Relaxed crystal structures

BaMg2Bi2 (Pnma), relaxed in HSE06+D3:
{"group": "Pnma", "cell": {"a": 11.206, "b": 4.653, "c": 12.008}, "sites": [["Ba", "4c", 0.2537, 0.25, 0.3122], ["Mg", "4c", 0.0515, 0.25, 0.5985], ["Mg", "4c", 0.0832, 0.25, 0.0457], ["Bi", "4c", 0.4768, 0.25, 0.6754], ["Bi", "4c", 0.331, 0.25, 0.0238]]}

BaGa2Sb2 (Pnma), relaxed in HSE06+D3:
{"group": "Pnma", "cell": {"a": 19.179, "b": 4.382, "c": 7.093}, "sites": [["Ba", "4c", 0.1251, 0.25, 0.4903], ["Ga", "4c", 0.0687, 0.25, 0.0426], ["Ga", "4c", 0.1966, 0.25, 0.9973], ["Sb", "4c", 0.9767, 0.25, 0.7624], ["Sb", "4c", 0.2896, 0.25, 0.2789]]}

NaGaSn3 (Pnma), relaxed in HSE06+D3:
{"group": "Pnma", "cell": {"a": 16.159, "b": 4.521, "c": 7.321}, "sites": [["Na", "4c", 0.3529, 0.75, 0.2654], ["Ga", "4c", 0.1972, 0.75, 0.0778], ["Sn", "4c", 0.1965, 0.25, 0.2857], ["Sn", "4c", 0.5267, 0.25, 0.0963], ["Sn", "4c", 0.4566, 0.25, 0.4443]]}

NaAlSn3 (Pnma), relaxed in HSE06+D3:
{"group": "Pnma", "cell": {"a": 16.286, "b": 4.537, "c": 7.334}, "sites": [["Na", "4c", 0.3538, 0.75, 0.2667], ["Al", "4c", 0.1942, 0.75, 0.0835], ["Sn", "4c", 0.1977, 0.25, 0.2925], ["Sn", "4c", 0.5283, 0.25, 0.0943], ["Sn", "4c", 0.458, 0.25, 0.4408]]}

NaGaGe3 (Pnma), relaxed in rev-vdW-DF2:
{"group": "Pnma", "cell": {"a": 15.322, "b": 4.185, "c": 6.755}, "sites": [["Na", "4c", 0.3546, 0.75, 0.2646], ["Ga", "4c", 0.1892, 0.75, 0.0875], ["Ge", "4c", 0.1901, 0.25, 0.3046], ["Ge", "4c", 0.5264, 0.25, 0.0921], ["Ge", "4c", 0.4644, 0.25, 0.4355]]}

NaAlGe3 (Pnma), relaxed in HSE06+D3:
{"group": "Pnma", "cell": {"a": 15.016, "b": 4.103, "c": 6.623}, "sites": [["Na", "4c", 0.3564, 0.75, 0.2643], ["Al", "4c", 0.1879, 0.75, 0.0954], ["Ge", "4c", 0.1914, 0.25, 0.313], ["Ge", "4c", 0.5272, 0.25, 0.0917], ["Ge", "4c", 0.4647, 0.25, 0.4342]]}

LiAlGe3 (Pnma), relaxed in HSE06+D3:
{"group": "Pnma", "cell": {"a": 14.686, "b": 4.043, "c": 6.515}, "sites": [["Li", "4c", 0.3539, 0.75, 0.2735], ["Al", "4c", 0.1899, 0.75, 0.1023], ["Ge", "4c", 0.1929, 0.25, 0.3228], ["Ge", "4c", 0.5282, 0.25, 0.0871], ["Ge", "4c", 0.4629, 0.25, 0.4299]]}

BaCd2Sb2 (Pnma), relaxed in HSE06+D3:
{"group": "Pnma", "cell": {"a": 10.821, "b": 4.638, "c": 11.913}, "sites": [["Ba", "4c", 0.2552, 0.25, 0.3101], ["Cd", "4c", 0.0706, 0.25, 0.6108], ["Cd", "4c", 0.0807, 0.25, 0.0419], ["Sb", "4c", 0.4608, 0.25, 0.678], ["Sb", "4c", 0.3352, 0.25, 0.0168]]}

BaCdZnSb2 (Pnma), relaxed in HSE06+D3:
{"group": "Pnma", "cell": {"a": 10.554, "b": 4.535, "c": 11.728}, "sites": [["Ba", "4c", 0.2507, 0.25, 0.3122], ["Cd", "4c", 0.0616, 0.25, 0.6164], ["Zn", "4c", 0.0828, 0.25, 0.043], ["Sb", "4c", 0.4642, 0.25, 0.6633], ["Sb", "4c", 0.331, 0.25, 0.0228]]}

BaHgCdSb2 (Pnma), relaxed in HSE06+D3:
{"group": "Pnma", "cell": {"a": 10.715, "b": 4.655, "c": 11.865}, "sites": [["Ba", "4c", 0.2548, 0.25, 0.3114], ["Hg", "4c", 0.0896, 0.25, 0.6222], ["Cd", "4c", 0.0825, 0.25, 0.0399], ["Sb", "4c", 0.4555, 0.25, 0.6784], ["Sb", "4c", 0.3405, 0.25, 0.0134]]}

BaMgHgSb2 (Pnma), relaxed in HSE06+D3:
{"group": "Pnma", "cell": {"a": 10.835, "b": 4.621, "c": 11.882}, "sites": [["Ba", "4c", 0.2453, 0.25, 0.3112], ["Hg", "4c", 0.0755, 0.25, 0.6198], ["Mg", "4c", 0.0865, 0.25, 0.0435], ["Sb", "4c", 0.4675, 0.25, 0.6689], ["Sb", "4c", 0.3383, 0.25, 0.0191]]}

KCdInSb2 (Pnma), relaxed in rev-vdW-DF2:
{"group": "Pnma", "cell": {"a": 11.868, "b": 4.745, "c": 12.131}, "sites": [["K", "4c", 0.2687, 0.25, 0.3347], ["In", "4c", 0.0347, 0.25, 0.6286], ["Cd", "4c", 0.1167, 0.25, 0.0612], ["Sb", "4c", 0.4816, 0.25, 0.6452], ["Sb", "4c", 0.3563, 0.25, 0.0405]]}

KCdGaSb2 (Pnma), relaxed in HSE06+D3:
{"group": "Pnma", "cell": {"a": 11.171, "b": 4.527, "c": 11.575}, "sites": [["K", "4c", 0.2552, 0.25, 0.325], ["Ga", "4c", 0.0366, 0.25, 0.6245], ["Cd", "4c", 0.1145, 0.25, 0.0496], ["Sb", "4c", 0.475, 0.25, 0.6601], ["Sb", "4c", 0.3655, 0.25, 0.0407]]}

BaMgHgSb2 (P3m1), relaxed in HSE06+D3:
{"group": "P3m1", "cell": {"a": 4.694, "c": 7.949}, "sites": [["Ba", "1a", 0, 0, 0], ["Mg", "1b", "1/3", "2/3", 0.3766], ["Sb", "1b", "1/3", "2/3", 0.7393], ["Hg", "1c", "2/3", "1/3", 0.6308], ["Sb", "1c", "2/3", "1/3", 0.2639]]}

BaCd2BiSb (Pnma), relaxed in rev-vdW-DF2:
{"group": "Pnma", "cell": {"a": 11.055, "b": 4.788, "c": 12.261}, "sites": [["Ba", "4c", 0.259, 0.25, 0.3073], ["Cd", "4c", 0.0803, 0.25, 0.6213], ["Cd", "4c", 0.0787, 0.25, 0.0395], ["Sb", "4c", 0.4547, 0.25, 0.6772], ["Bi", "4c", 0.3393, 0.25, 0.011]]}

BaMgCdSb2 (Pnma), relaxed in rev-vdW-DF2:
{"group": "Pnma", "cell": {"a": 11.13, "b": 4.68, "c": 12.084}, "sites": [["Ba", "4c", 0.2581, 0.25, 0.3121], ["Mg", "4c", 0.0563, 0.25, 0.5986], ["Cd", "4c", 0.081, 0.25, 0.0461], ["Sb", "4c", 0.4734, 0.25, 0.6798], ["Sb", "4c", 0.3333, 0.25, 0.0218]]}

RaCd2Sb2 (Pnma), relaxed in HSE06+D3:
{"group": "Pnma", "cell": {"a": 10.895, "b": 4.682, "c": 12.08}, "sites": [["Ra", "4c", 0.251, 0.25, 0.315], ["Cd", "4c", 0.0639, 0.25, 0.614], ["Cd", "4c", 0.0859, 0.25, 0.0431], ["Sb", "4c", 0.4658, 0.25, 0.6723], ["Sb", "4c", 0.3407, 0.25, 0.024]]}
